Relaxed surfaces of FeIr2B (P63/mmc)

Miller indices refer to the conventional cell with roughly a = 2.8 Å, c = 13.9 Å. A slab's termination, or an adsorbate's site, needn't be the most stable one. Unless it was free, the lattice is the bulk crystal's, which may come from another functional.

A (0001) slab (2 B, 2 Fe and 4 Ir atoms, net moment 7.2 μB), relaxed in r2SCAN with the first 3 atoms held:
8
Lattice="2.7785 0 0 -1.3892 2.4062 0 0 0 26.6074" pbc="T T F"
B 0 0 10.767
Ir 0 1.604 12.234
Fe 0 0 14.374
Fe 0 0 7.178
Ir 0 1.604 9.3
Ir 1.389 0.802 16.501
B 0 0 18.035
Ir 1.389 0.802 19.454

A (10-12) slab (10 B, 10 Fe and 20 Ir atoms, net moment 37 μB), relaxed in r2SCAN:
40
Lattice="2.7785 0 0 0 15.2086 0 0 0 25.7329" pbc="T T F"
B 0 3.409 7.381
Ir 1.389 1.894 7.65
Fe 0 6.892 8.175
Ir 1.389 9.131 8.273
B 0 10.688 8.296
Ir 1.389 4.689 8.362
Fe 1.389 14.466 8.423
Ir 1.389 12.013 9.086
B 1.389 2.635 9.541
Ir 0 0.966 9.895
Ir 0 8.334 10.413
Fe 1.389 6.077 10.542
Ir 0 3.788 10.711
Fe 0 13.7 10.711
Ir 0 11.19 11.306
B 1.389 9.545 11.531
B 0 1.92 11.843
Ir 1.389 0.274 12.179
Ir 1.389 7.595 12.685
Fe 0 5.32 12.866
Fe 1.389 12.924 12.866
Ir 1.389 3.045 13.048
Ir 1.389 10.366 13.554
B 0 8.72 13.89
B 1.389 1.095 14.202
Ir 0 14.659 14.427
Ir 0 6.852 15.022
Fe 0 12.148 15.022
Fe 1.389 4.564 15.191
Ir 0 2.306 15.32
Ir 0 9.674 15.838
B 1.389 8.005 16.192
Ir 1.389 13.836 16.647
Fe 1.389 11.383 17.31
Ir 1.389 5.951 17.371
B 0 15.16 17.437
Ir 1.389 1.509 17.46
Fe 0 3.748 17.558
Ir 1.389 8.746 18.083
B 0 7.231 18.352
